Relaxed structures from a DFT study of an adlayer of CH3O on Si-terminated ZrSi2(021) (axes c < a < b)

They can include metastable forms and reference structures, such as a clean host or a free molecule. Learned potentials proposed many of the starting structures, and made any amorphous part.

A slab (C6H18O6Si36Zr18), relaxed in rev-vdW-DF2 with the first 30 atoms held:
84
Lattice="9.9472 0 0 -3.7619 9.2084 0 0 0 27.5" pbc="T T F"
Si 2.498 0.55 6
Si 4.559 3.619 6
Si 6.621 6.689 6
Si 7.399 1.712 6.352
Si -0.487 4.781 6.352
Si 1.575 7.851 6.352
Zr 9.669 0.187 7.045
Zr 1.783 3.256 7.045
Zr 3.845 6.326 7.045
Zr 4.782 1.242 7.301
Zr 6.844 4.311 7.301
Zr -1.041 7.381 7.301
Si -0.833 2.787 7.993
Si 1.229 5.856 7.993
Si 3.291 8.926 7.993
Si 2.007 0.879 8.345
Si 4.068 3.949 8.345
Si 6.13 7.018 8.345
Si 5.917 2.707 9.291
Si -1.969 5.777 9.291
Si 0.093 8.846 9.291
Si 8.756 0.8 9.642
Si 0.871 3.869 9.642
Si 2.932 6.939 9.642
Zr 3.141 2.345 10.335
Zr 5.202 5.414 10.335
Zr -2.683 8.484 10.335
Zr 6.14 0.33 10.591
Zr 8.202 3.4 10.591
Zr 0.316 6.469 10.591
Si 2.556 4.956 11.224
Si 0.49 1.888 11.251
Si 4.617 8.051 11.252
Si 5.467 2.979 11.634
Si -2.409 6.095 11.618
Si -0.362 9.164 11.652
Si -0.6 4.818 12.574
Si 1.506 7.929 12.558
Si 7.241 1.812 12.715
Si 2.265 2.915 12.935
Si 4.317 6.063 12.908
Si -3.528 9.079 12.948
Zr 6.648 4.443 13.568
Zr -1.157 7.461 13.619
Zr 4.606 1.348 13.666
Zr 1.694 5.52 13.831
Zr -0.347 2.44 13.914
Zr 3.819 8.633 13.934
Si 1.988 0.878 14.335
Si 4.027 4.059 14.26
Si 6.125 7.041 14.266
Si -0.866 4.978 14.913
Si 1.305 8.033 14.886
O 2.929 4.606 15.535
O 0.958 1.59 15.596
O 5.199 7.655 15.63
O 7.954 1.557 15.672
Si 6.686 2.853 15.724
O 5.264 1.861 15.917
H 2.491 2.523 16.655
H 9.329 0.508 16.788
C 1.47 2.154 16.809
H 3.305 6.178 16.835
C 3.201 5.084 16.855
H 3.884 0.791 17.011
C 8.416 1.075 16.958
H 5.782 6.213 17.007
C 5.624 7.3 16.951
C 4.907 1.173 17.126
H 0.825 2.997 17.098
H 4.119 4.617 17.246
H 6.577 7.806 17.191
H 5.569 0.309 17.296
O 6.757 3.333 17.343
H 7.804 5.145 17.25
H 7.648 0.431 17.409
H 2.345 4.822 17.496
H 1.465 1.386 17.602
H 8.62 1.911 17.637
H 4.855 7.598 17.676
C 7.557 4.325 17.95
H 4.971 1.867 17.977
H -1.436 3.903 18.319
H 7.009 4.742 18.812

A slab (C6H18O6Si36Zr18), relaxed in rev-vdW-DF2 with the first 30 atoms held:
84
Lattice="9.9472 0 0 -3.7619 9.2084 0 0 0 27.5" pbc="T T F"
Si 2.498 0.55 6
Si 4.559 3.619 6
Si 6.621 6.689 6
Si 7.399 1.712 6.352
Si -0.487 4.781 6.352
Si 1.575 7.851 6.352
Zr 9.669 0.187 7.045
Zr 1.783 3.256 7.045
Zr 3.845 6.326 7.045
Zr 4.782 1.242 7.301
Zr 6.844 4.311 7.301
Zr -1.041 7.381 7.301
Si -0.833 2.787 7.993
Si 1.229 5.856 7.993
Si 3.291 8.926 7.993
Si 2.007 0.879 8.345
Si 4.068 3.949 8.345
Si 6.13 7.018 8.345
Si 5.917 2.707 9.291
Si -1.969 5.777 9.291
Si 0.093 8.846 9.291
Si 8.756 0.8 9.642
Si 0.871 3.869 9.642
Si 2.932 6.939 9.642
Zr 3.141 2.345 10.335
Zr 5.202 5.414 10.335
Zr -2.683 8.484 10.335
Zr 6.14 0.33 10.591
Zr 8.202 3.4 10.591
Zr 0.316 6.469 10.591
Si 0.499 1.881 11.27
Si 2.556 4.949 11.256
Si 4.639 8.045 11.263
Si -2.449 6.114 11.645
Si -0.382 9.186 11.634
Si 5.441 3.006 11.654
Si -0.645 4.871 12.607
Si 1.461 7.927 12.569
Si 7.206 1.852 12.699
Si 4.331 6.086 12.946
Si 2.252 2.886 12.975
Si -3.533 9.095 12.99
Zr 6.613 4.508 13.62
Zr -1.224 7.572 13.564
Zr 4.548 1.332 13.69
Zr -0.377 2.488 13.872
Zr 1.633 5.486 13.905
Zr 3.764 8.672 13.86
Si 4.008 4.064 14.278
Si 1.843 0.969 14.522
Si 5.966 7.161 14.512
Si 1.249 8.026 14.887
Si -1.265 5.353 15.242
O 0.127 4.199 15.444
O 8.071 1.439 15.566
O 2.984 4.679 15.58
Si 6.812 2.745 15.69
O 5.348 1.813 15.878
H 9.486 0.255 16.513
H 4.355 5.925 16.553
H 1.323 3.034 16.661
C 8.536 0.742 16.767
C 0.532 3.784 16.786
C 3.455 5.327 16.771
O -1.235 5.822 16.86
H -1.199 7.912 16.909
H 4.026 9.189 17.045
H 5.068 0.181 17.149
C 4.854 1.263 17.11
H 3.762 1.406 17.133
H 2.663 5.999 17.132
H -2.792 7.173 17.236
O 7.161 3.1 17.3
H -0.342 3.359 17.297
H 0.883 4.655 17.349
H 6.274 4.994 17.394
C -1.703 7.052 17.387
H 3.679 4.561 17.531
H 8.661 1.451 17.594
H 5.333 1.761 17.963
C 6.579 4.159 18.044
H -1.486 7.06 18.468
H 5.693 3.799 18.599
H 7.322 4.531 18.763

A slab (C6H18O6Si36Zr18), relaxed in rev-vdW-DF2 with the first 30 atoms held:
84
Lattice="9.9472 0 0 -3.7619 9.2084 0 0 0 27.5" pbc="T T F"
Si 2.498 0.55 6
Si 4.559 3.619 6
Si 6.621 6.689 6
Si 7.399 1.712 6.352
Si -0.487 4.781 6.352
Si 1.575 7.851 6.352
Zr 9.669 0.187 7.045
Zr 1.783 3.256 7.045
Zr 3.845 6.326 7.045
Zr 4.782 1.242 7.301
Zr 6.844 4.311 7.301
Zr -1.041 7.381 7.301
Si -0.833 2.787 7.993
Si 1.229 5.856 7.993
Si 3.291 8.926 7.993
Si 2.007 0.879 8.345
Si 4.068 3.949 8.345
Si 6.13 7.018 8.345
Si 5.917 2.707 9.291
Si -1.969 5.777 9.291
Si 0.093 8.846 9.291
Si 8.756 0.8 9.642
Si 0.871 3.869 9.642
Si 2.932 6.939 9.642
Zr 3.141 2.345 10.335
Zr 5.202 5.414 10.335
Zr -2.683 8.484 10.335
Zr 6.14 0.33 10.591
Zr 8.202 3.4 10.591
Zr 0.316 6.469 10.591
Si 2.556 4.956 11.225
Si 0.49 1.888 11.251
Si 4.617 8.051 11.252
Si 5.467 2.979 11.634
Si -2.409 6.095 11.618
Si -0.362 9.163 11.652
Si -0.6 4.818 12.574
Si 1.506 7.929 12.559
Si 7.241 1.812 12.715
Si 2.265 2.915 12.935
Si 4.317 6.063 12.908
Si -3.529 9.078 12.948
Zr 6.649 4.442 13.567
Zr -1.157 7.461 13.619
Zr 4.606 1.348 13.665
Zr 1.694 5.52 13.831
Zr -0.347 2.44 13.914
Zr 3.819 8.634 13.934
Si 1.989 0.877 14.335
Si 4.028 4.059 14.259
Si 6.126 7.04 14.265
Si -0.865 4.978 14.913
Si 1.305 8.033 14.887
O 2.931 4.605 15.536
O 0.956 1.588 15.595
O 5.203 7.651 15.632
O 7.951 1.552 15.668
Si 6.687 2.85 15.722
O 5.263 1.862 15.916
H 2.482 2.527 16.661
H 9.33 0.508 16.785
C 1.463 2.148 16.812
H 3.314 6.18 16.829
C 3.209 5.087 16.853
H 3.881 0.791 17.007
C 8.408 1.062 16.953
H 5.8 6.213 17.007
C 5.636 7.299 16.951
C 4.902 1.177 17.126
H 0.811 2.983 17.108
H 4.127 4.619 17.243
H 6.587 7.809 17.187
H 5.566 0.316 17.303
O 6.759 3.33 17.341
H 7.812 5.139 17.25
H 7.644 0.402 17.39
H 2.354 4.827 17.498
H 1.466 1.375 17.6
H 8.595 1.893 17.643
H 4.869 7.593 17.681
C 7.563 4.319 17.949
H 4.961 1.875 17.974
H -1.43 3.893 18.315
H 7.018 4.735 18.812

A slab (C6H18O6Si36Zr18), relaxed in rev-vdW-DF2 with the first 30 atoms held:
84
Lattice="9.9472 0 0 -3.7619 9.2084 0 0 0 27.5" pbc="T T F"
Si 2.498 0.55 6
Si 4.559 3.619 6
Si 6.621 6.689 6
Si 7.399 1.712 6.352
Si -0.487 4.781 6.352
Si 1.575 7.851 6.352
Zr 9.669 0.187 7.045
Zr 1.783 3.256 7.045
Zr 3.845 6.326 7.045
Zr 4.782 1.242 7.301
Zr 6.844 4.311 7.301
Zr -1.041 7.381 7.301
Si -0.833 2.787 7.993
Si 1.229 5.856 7.993
Si 3.291 8.926 7.993
Si 2.007 0.879 8.345
Si 4.068 3.949 8.345
Si 6.13 7.018 8.345
Si 5.917 2.707 9.291
Si -1.969 5.777 9.291
Si 0.093 8.846 9.291
Si 8.756 0.8 9.642
Si 0.871 3.869 9.642
Si 2.932 6.939 9.642
Zr 3.141 2.345 10.335
Zr 5.202 5.414 10.335
Zr -2.683 8.484 10.335
Zr 6.14 0.33 10.591
Zr 8.202 3.4 10.591
Zr 0.316 6.469 10.591
Si 0.499 1.881 11.27
Si 2.556 4.949 11.256
Si 4.639 8.045 11.263
Si -2.449 6.114 11.645
Si -0.382 9.186 11.634
Si 5.441 3.006 11.654
Si -0.645 4.871 12.607
Si 1.461 7.927 12.569
Si 7.206 1.851 12.698
Si 4.331 6.085 12.946
Si 2.252 2.885 12.974
Si -3.533 9.095 12.99
Zr 6.613 4.508 13.62
Zr -1.224 7.572 13.564
Zr 4.549 1.331 13.689
Zr -0.377 2.488 13.872
Zr 1.633 5.486 13.905
Zr 3.765 8.672 13.859
Si 4.009 4.062 14.277
Si 1.843 0.969 14.522
Si 5.967 7.161 14.512
Si 1.25 8.026 14.887
Si -1.265 5.352 15.242
O 0.127 4.199 15.445
O 8.071 1.437 15.566
O 2.984 4.678 15.579
Si 6.812 2.744 15.691
O 5.346 1.815 15.878
H 9.493 0.26 16.51
H 4.355 5.924 16.552
H 1.323 3.036 16.664
C 8.541 0.742 16.767
C 0.531 3.786 16.788
C 3.457 5.324 16.771
O -1.236 5.823 16.86
H -1.199 7.911 16.912
H 4.036 9.186 17.046
C 4.863 1.249 17.108
H 3.766 1.34 17.115
H 2.665 5.993 17.136
H 5.128 0.179 17.161
H -2.795 7.174 17.23
O 7.16 3.097 17.301
H -0.342 3.362 17.298
H 0.883 4.658 17.349
H 6.271 4.99 17.395
C -1.707 7.051 17.386
H 3.684 4.556 17.528
H 8.665 1.452 17.593
H 5.304 1.777 17.963
C 6.579 4.156 18.046
H -1.495 7.058 18.468
H 5.696 3.795 18.604
H 7.324 4.53 18.763

A slab (C7H21O7Si36Zr18), relaxed in rev-vdW-DF2 with the first 30 atoms held:
89
Lattice="9.9472 0 0 -3.7619 9.2084 0 0 0 27.5" pbc="T T F"
Si 2.498 0.55 6
Si 4.559 3.619 6
Si 6.621 6.689 6
Si 7.399 1.712 6.352
Si -0.487 4.781 6.352
Si 1.575 7.851 6.352
Zr 9.669 0.187 7.045
Zr 1.783 3.256 7.045
Zr 3.845 6.326 7.045
Zr 4.782 1.242 7.301
Zr 6.844 4.311 7.301
Zr -1.041 7.381 7.301
Si -0.833 2.787 7.993
Si 1.229 5.856 7.993
Si 3.291 8.926 7.993
Si 2.007 0.879 8.345
Si 4.068 3.949 8.345
Si 6.13 7.018 8.345
Si 5.917 2.707 9.291
Si -1.969 5.777 9.291
Si 0.093 8.846 9.291
Si 8.756 0.8 9.642
Si 0.871 3.869 9.642
Si 2.932 6.939 9.642
Zr 3.141 2.345 10.335
Zr 5.202 5.414 10.335
Zr -2.683 8.484 10.335
Zr 6.14 0.33 10.591
Zr 8.202 3.4 10.591
Zr 0.316 6.469 10.591
Si 2.546 4.939 11.244
Si 4.621 8.047 11.242
Si 0.494 1.896 11.276
Si 5.472 2.964 11.641
Si -2.417 6.121 11.623
Si -0.363 9.192 11.625
Si -0.636 4.869 12.597
Si 1.468 7.914 12.565
Si 7.226 1.812 12.776
Si 4.295 6.044 12.888
Si 2.252 2.858 12.982
Si -3.526 9.155 12.984
Zr 6.612 4.497 13.541
Zr -1.199 7.594 13.558
Zr 4.59 1.324 13.701
Zr -0.384 2.542 13.937
Zr 1.642 5.479 13.899
Zr 3.773 8.544 13.86
Si 4.018 4.034 14.239
Si 6.104 7.077 14.245
Si 1.835 0.969 14.575
Si 1.258 8.023 14.894
Si -1.311 5.394 15.208
O 0.174 4.302 15.417
O 3.03 4.642 15.556
O 5.15 7.664 15.596
Si 6.634 3.142 15.824
O 5.41 1.873 15.875
O 8.134 2.244 15.945
H 1.409 3.2 16.648
H 7.664 0.346 16.679
C 0.59 3.923 16.756
C 3.513 5.137 16.811
H 4.604 5.216 16.786
O -1.498 5.774 16.846
H 3.741 1.195 16.89
C 8.271 1.228 16.947
C 5.661 7.571 16.934
H 9.33 0.95 16.999
H 3.059 6.123 16.999
H -1.119 7.83 16.966
C 4.819 1.339 17.071
H 6.093 6.573 17.097
H 6.455 8.319 17.084
H 5.27 0.36 17.308
H -0.255 3.462 17.276
H 0.92 4.812 17.308
O 6.351 3.721 17.368
C -0.968 6.894 17.535
H 3.234 4.431 17.611
H 4.84 7.745 17.645
H 0.117 6.787 17.721
H 7.934 1.595 17.929
H 4.97 2.04 17.904
H 8.115 3.916 18.479
H -1.485 6.973 18.507
C 7.021 3.918 18.588
H 6.735 4.898 19.006
H 6.728 3.135 19.314

A slab (C7H21O7Si36Zr18), relaxed in rev-vdW-DF2 with the first 30 atoms held:
89
Lattice="9.9472 0 0 -3.7619 9.2084 0 0 0 27.5" pbc="T T F"
Si 2.498 0.55 6
Si 4.559 3.619 6
Si 6.621 6.689 6
Si 7.399 1.712 6.352
Si -0.487 4.781 6.352
Si 1.575 7.851 6.352
Zr 9.669 0.187 7.045
Zr 1.783 3.256 7.045
Zr 3.845 6.326 7.045
Zr 4.782 1.242 7.301
Zr 6.844 4.311 7.301
Zr -1.041 7.381 7.301
Si -0.833 2.787 7.993
Si 1.229 5.856 7.993
Si 3.291 8.926 7.993
Si 2.007 0.879 8.345
Si 4.068 3.949 8.345
Si 6.13 7.018 8.345
Si 5.917 2.707 9.291
Si -1.969 5.777 9.291
Si 0.093 8.846 9.291
Si 8.756 0.8 9.642
Si 0.871 3.869 9.642
Si 2.932 6.939 9.642
Zr 3.141 2.345 10.335
Zr 5.202 5.414 10.335
Zr -2.683 8.484 10.335
Zr 6.14 0.33 10.591
Zr 8.202 3.4 10.591
Zr 0.316 6.469 10.591
Si 0.498 1.903 11.265
Si 2.553 4.95 11.256
Si 4.619 8.029 11.251
Si 5.451 3.026 11.635
Si -2.401 6.078 11.641
Si -0.368 9.14 11.62
Si 7.286 1.815 12.612
Si 1.482 7.913 12.572
Si -0.652 4.865 12.706
Si -3.561 9.075 12.947
Si 2.278 2.956 12.953
Si 4.258 5.935 12.957
Zr 4.58 1.351 13.535
Zr 6.634 4.448 13.612
Zr -1.212 7.526 13.636
Zr -0.357 2.428 13.943
Zr 1.645 5.518 13.889
Zr 3.782 8.669 13.897
Si 1.985 0.913 14.267
Si 5.991 7.003 14.255
Si 3.908 4 14.549
Si 1.271 8.11 14.892
Si 6.489 2.262 15.257
O 8.055 1.312 15.471
O 1.026 1.546 15.601
O 5.064 7.702 15.586
O 0.117 4.63 15.653
Si -1.644 5.037 15.711
O -1.463 6.771 15.864
H 4.521 5.91 16.522
H 2.444 2.636 16.68
H 1.922 4.702 16.676
C 4.614 6.985 16.747
H 9.356 0.437 16.817
C 8.436 1.023 16.846
C 1.624 1.921 16.849
H 4.439 1.057 16.93
O 6.093 2.326 16.887
C 0.872 4.979 16.854
H 0.815 6.069 17.002
H 3.626 7.373 17.032
H -0.587 8.248 17.007
C -1.422 7.531 17.072
H -2.37 8.085 17.185
H 7.638 0.448 17.331
H 2.025 1.025 17.345
O -1.804 4.583 17.328
H 8.577 1.971 17.383
H 0.853 2.371 17.485
C 5.101 1.63 17.604
H 6.062 4.65 17.558
H 5.333 7.139 17.569
H 0.467 4.461 17.732
H -1.271 6.872 17.937
C 6.99 4.721 18.144
H 4.492 2.349 18.18
H 5.569 0.921 18.315
H 7.01 5.687 18.681
H 6.987 3.907 18.884

A slab (C7H21O7Si36Zr18), relaxed in rev-vdW-DF2 with the first 30 atoms held:
89
Lattice="9.9472 0 0 -3.7619 9.2084 0 0 0 27.5" pbc="T T F"
Si 2.498 0.55 6
Si 4.559 3.619 6
Si 6.621 6.689 6
Si 7.399 1.712 6.352
Si -0.487 4.781 6.352
Si 1.575 7.851 6.352
Zr 9.669 0.187 7.045
Zr 1.783 3.256 7.045
Zr 3.845 6.326 7.045
Zr 4.782 1.242 7.301
Zr 6.844 4.311 7.301
Zr -1.041 7.381 7.301
Si -0.833 2.787 7.993
Si 1.229 5.856 7.993
Si 3.291 8.926 7.993
Si 2.007 0.879 8.345
Si 4.068 3.949 8.345
Si 6.13 7.018 8.345
Si 5.917 2.707 9.291
Si -1.969 5.777 9.291
Si 0.093 8.846 9.291
Si 8.756 0.8 9.642
Si 0.871 3.869 9.642
Si 2.932 6.939 9.642
Zr 3.141 2.345 10.335
Zr 5.202 5.414 10.335
Zr -2.683 8.484 10.335
Zr 6.14 0.33 10.591
Zr 8.202 3.4 10.591
Zr 0.316 6.469 10.591
Si 2.555 4.955 11.217
Si 0.489 1.896 11.256
Si 4.619 8.047 11.255
Si 5.483 2.98 11.646
Si -2.406 6.086 11.623
Si -0.36 9.163 11.645
Si 1.513 7.916 12.545
Si -0.61 4.835 12.587
Si 7.244 1.809 12.748
Si 2.271 2.911 12.94
Si 4.34 6.062 12.923
Si -3.542 9.083 12.952
Zr 6.678 4.443 13.604
Zr -1.156 7.474 13.583
Zr 4.611 1.327 13.666
Zr 1.683 5.492 13.826
Zr -0.34 2.489 13.942
Zr 3.818 8.6 13.942
Si 1.975 0.876 14.328
Si 4.038 4.059 14.257
Si 6.158 7.041 14.292
Si 1.304 8.002 14.866
Si -0.792 4.973 15.084
O 2.944 4.584 15.536
O 0.961 1.569 15.609
O 5.208 7.681 15.634
O 7.928 1.641 15.785
Si 6.631 2.877 15.806
O 5.215 1.824 15.877
H 2.53 2.491 16.632
C 1.504 2.144 16.808
O -0.829 5.256 16.781
H 3.286 6.17 16.825
H -1.254 7.307 16.837
H 3.869 0.637 16.893
H 9.27 0.553 16.897
C 3.207 5.074 16.853
H 5.838 6.267 17.027
C 5.589 7.339 16.973
C 4.852 1.097 17.061
C 8.422 1.213 17.073
H 0.88 3.002 17.097
H 4.136 4.63 17.245
H 5.574 0.287 17.259
H 6.477 7.921 17.272
O 6.47 3.343 17.402
C -0.742 6.514 17.418
H 2.355 4.797 17.495
H 0.312 6.827 17.544
H 7.636 0.677 17.626
H 1.501 1.385 17.61
H 8.757 2.074 17.668
H 4.758 7.565 17.657
H 4.818 1.786 17.918
H 8.188 4.079 18.336
H -1.214 6.444 18.414
C 7.137 3.834 18.542
H 6.633 4.753 18.891
H 7.077 3.085 19.352

A slab (C7H21O7Si36Zr18), relaxed in rev-vdW-DF2 with the first 30 atoms held:
89
Lattice="9.9472 0 0 -3.7619 9.2084 0 0 0 27.5" pbc="T T F"
Si 2.498 0.55 6
Si 4.559 3.619 6
Si 6.621 6.689 6
Si 7.399 1.712 6.352
Si -0.487 4.781 6.352
Si 1.575 7.851 6.352
Zr 9.669 0.187 7.045
Zr 1.783 3.256 7.045
Zr 3.845 6.326 7.045
Zr 4.782 1.242 7.301
Zr 6.844 4.311 7.301
Zr -1.041 7.381 7.301
Si -0.833 2.787 7.993
Si 1.229 5.856 7.993
Si 3.291 8.926 7.993
Si 2.007 0.879 8.345
Si 4.068 3.949 8.345
Si 6.13 7.018 8.345
Si 5.917 2.707 9.291
Si -1.969 5.777 9.291
Si 0.093 8.846 9.291
Si 8.756 0.8 9.642
Si 0.871 3.869 9.642
Si 2.932 6.939 9.642
Zr 3.141 2.345 10.335
Zr 5.202 5.414 10.335
Zr -2.683 8.484 10.335
Zr 6.14 0.33 10.591
Zr 8.202 3.4 10.591
Zr 0.316 6.469 10.591
Si 2.554 4.952 11.219
Si 4.618 8.04 11.239
Si 0.488 1.899 11.264
Si 5.489 2.968 11.647
Si -2.408 6.101 11.617
Si -0.36 9.175 11.649
Si -0.621 4.848 12.584
Si 1.488 7.918 12.555
Si 7.243 1.802 12.792
Si 4.33 6.035 12.895
Si 2.264 2.911 12.955
Si -3.547 9.1 12.958
Zr 6.671 4.465 13.566
Zr -1.164 7.493 13.582
Zr 4.625 1.338 13.702
Zr 1.669 5.491 13.832
Zr 3.806 8.521 13.876
Zr -0.355 2.519 13.972
Si 4.033 4.055 14.274
Si 6.151 7.035 14.263
Si 1.968 0.892 14.361
Si 1.302 8.014 14.888
Si -0.807 5.03 15.077
O 2.942 4.607 15.543
O 0.899 1.541 15.626
O 5.175 7.643 15.594
O 5.379 1.88 15.913
Si 6.636 3.122 15.883
O 8.076 2.169 16.041
H 7.44 0.258 16.608
H 2.28 2.677 16.702
O -0.907 5.278 16.771
H 3.223 6.236 16.795
H 3.849 0.89 16.878
C 1.347 2.123 16.86
C 3.184 5.139 16.852
H -1.299 7.336 16.867
C 5.588 7.393 16.944
H 9.136 0.694 16.993
C 8.11 1.067 16.953
C 4.828 1.324 17.118
H 5.883 6.337 17.055
H 0.569 2.816 17.214
H 6.45 8.033 17.195
H 4.127 4.74 17.258
O 6.343 3.773 17.404
C -0.803 6.523 17.432
H 5.47 0.52 17.512
H 2.338 4.847 17.495
H 1.51 1.323 17.604
H 0.256 6.817 17.568
H 4.755 7.619 17.626
H 4.717 2.115 17.875
H 7.793 1.376 17.962
H 8.194 3.738 18.375
H -1.279 6.44 18.424
C 7.117 3.81 18.589
H 6.934 4.769 19.102
H 6.816 2.994 19.273

A slab (C8H24O8Si36Zr18), relaxed in rev-vdW-DF2 with the first 30 atoms held:
94
Lattice="9.9472 0 0 -3.7619 9.2084 0 0 0 27.5" pbc="T T F"
Si 2.498 0.55 6
Si 4.559 3.619 6
Si 6.621 6.689 6
Si 7.399 1.712 6.352
Si -0.487 4.781 6.352
Si 1.575 7.851 6.352
Zr 9.669 0.187 7.045
Zr 1.783 3.256 7.045
Zr 3.845 6.326 7.045
Zr 4.782 1.242 7.301
Zr 6.844 4.311 7.301
Zr -1.041 7.381 7.301
Si -0.833 2.787 7.993
Si 1.229 5.856 7.993
Si 3.291 8.926 7.993
Si 2.007 0.879 8.345
Si 4.068 3.949 8.345
Si 6.13 7.018 8.345
Si 5.917 2.707 9.291
Si -1.969 5.777 9.291
Si 0.093 8.846 9.291
Si 8.756 0.8 9.642
Si 0.871 3.869 9.642
Si 2.932 6.939 9.642
Zr 3.141 2.345 10.335
Zr 5.202 5.414 10.335
Zr -2.683 8.484 10.335
Zr 6.14 0.33 10.591
Zr 8.202 3.4 10.591
Zr 0.316 6.469 10.591
Si 2.552 4.953 11.235
Si 4.616 8.039 11.241
Si 0.484 1.902 11.269
Si 5.499 2.952 11.631
Si -2.411 6.102 11.611
Si -0.332 9.174 11.617
Si -0.634 4.851 12.61
Si 1.491 7.897 12.562
Si 7.274 1.798 12.797
Si 2.258 2.918 12.942
Si 4.308 6.032 12.884
Si -3.566 9.115 12.96
Zr 6.614 4.476 13.525
Zr -1.187 7.549 13.532
Zr 4.64 1.331 13.673
Zr 1.65 5.483 13.873
Zr 3.774 8.517 13.873
Zr -0.345 2.547 14.022
Si 4.028 4.028 14.238
Si 1.986 0.902 14.299
Si 6.133 7.039 14.271
Si 1.244 8.008 14.896
Si -1.426 5.497 15.258
O 0.09 4.435 15.441
O 3.018 4.61 15.556
O 5.124 7.587 15.599
O 1.041 1.472 15.674
Si 6.622 3.183 15.821
O 5.469 1.852 15.886
O 8.133 2.316 15.984
H 7.332 0.419 16.372
H 9.108 0.61 16.52
C 8.15 1.087 16.71
H 1.428 3.6 16.746
C 0.54 4.221 16.795
C 3.487 5.148 16.798
H 4.58 5.141 16.817
H 4.249 0.555 16.907
O -1.682 5.8 16.908
H 3.096 6.17 16.911
C 1.511 1.275 17.008
C 5.535 7.498 16.967
H 1.869 0.24 17.124
C 4.936 1.382 17.129
H -0.554 7.546 17.133
H 2.344 1.956 17.235
H 5.934 6.496 17.178
H 6.331 8.227 17.173
H 0.797 5.184 17.252
H -0.251 3.728 17.373
O 6.306 3.766 17.365
H 4.406 2.196 17.648
H 3.126 4.518 17.63
H 4.67 7.707 17.614
H 0.694 1.465 17.719
C -1.111 6.796 17.727
H 5.73 1.008 17.795
H 8.026 1.262 17.794
H -1.91 7.306 18.295
H 8.073 3.538 18.462
H -0.417 6.347 18.462
C 6.994 3.719 18.59
H 6.88 4.685 19.11
H 6.578 2.923 19.238

A slab (C8H24O8Si36Zr18), relaxed in rev-vdW-DF2 with the first 30 atoms held:
94
Lattice="9.9472 0 0 -3.7619 9.2084 0 0 0 27.5" pbc="T T F"
Si 2.498 0.55 6
Si 4.559 3.619 6
Si 6.621 6.689 6
Si 7.399 1.712 6.352
Si -0.487 4.781 6.352
Si 1.575 7.851 6.352
Zr 9.669 0.187 7.045
Zr 1.783 3.256 7.045
Zr 3.845 6.326 7.045
Zr 4.782 1.242 7.301
Zr 6.844 4.311 7.301
Zr -1.041 7.381 7.301
Si -0.833 2.787 7.993
Si 1.229 5.856 7.993
Si 3.291 8.926 7.993
Si 2.007 0.879 8.345
Si 4.068 3.949 8.345
Si 6.13 7.018 8.345
Si 5.917 2.707 9.291
Si -1.969 5.777 9.291
Si 0.093 8.846 9.291
Si 8.756 0.8 9.642
Si 0.871 3.869 9.642
Si 2.932 6.939 9.642
Zr 3.141 2.345 10.335
Zr 5.202 5.414 10.335
Zr -2.683 8.484 10.335
Zr 6.14 0.33 10.591
Zr 8.202 3.4 10.591
Zr 0.316 6.469 10.591
Si 2.551 4.964 11.241
Si 4.627 8.042 11.235
Si 0.484 1.902 11.269
Si 5.448 2.994 11.611
Si -2.353 6.071 11.631
Si -0.371 9.116 11.617
Si 7.279 1.822 12.609
Si 1.5 7.912 12.562
Si -0.614 4.864 12.797
Si 4.293 6.008 12.885
Si -3.548 9.084 12.942
Si 2.222 2.924 12.959
Zr 4.571 1.314 13.532
Zr 6.604 4.462 13.525
Zr -1.178 7.479 13.673
Zr 1.789 5.564 13.873
Zr 3.795 8.677 13.873
Zr -0.427 2.426 14.022
Si 6.042 7.026 14.239
Si 1.978 0.89 14.298
Si 4.049 3.939 14.271
Si 1.304 8.099 14.896
Si 6.381 2.311 15.258
O 7.938 1.309 15.44
O 3.157 4.662 15.599
O 5.119 7.741 15.556
O 1.093 1.55 15.673
Si 7.805 4.945 15.821
O -1.343 6.513 15.886
O -0.769 3.873 15.985
H 0.684 5.327 16.387
H 1.175 3.61 16.531
H 9.216 0.383 16.745
C 0.372 4.317 16.719
C 8.307 0.973 16.795
H 5.211 6.09 16.813
C 4.799 7.102 16.797
O 6.006 2.432 16.908
H 3.704 7.085 16.914
H -0.603 8.132 16.908
C 1.452 1.183 17.006
C 3.397 4.317 16.968
H 4.807 0.734 17.132
H 2.545 1.242 17.123
C -1.111 7.185 17.129
H 1.136 0.154 17.229
H 3.02 3.307 17.177
H 4.476 4.324 17.175
H 7.511 0.374 17.253
H 8.468 1.892 17.372
O 7.143 5.019 17.363
H 2.879 5.043 17.614
H -2.066 7.37 17.646
H 5.251 7.669 17.63
C 5.296 1.529 17.727
H 0.967 1.865 17.72
H 0.156 4.361 17.802
H -0.468 6.589 17.797
H 4.527 2.078 18.298
H 5.973 1.05 18.458
H 7.988 3.454 18.465
C 7.442 4.403 18.59
H 6.503 4.176 19.123
H -1.899 5.077 19.227
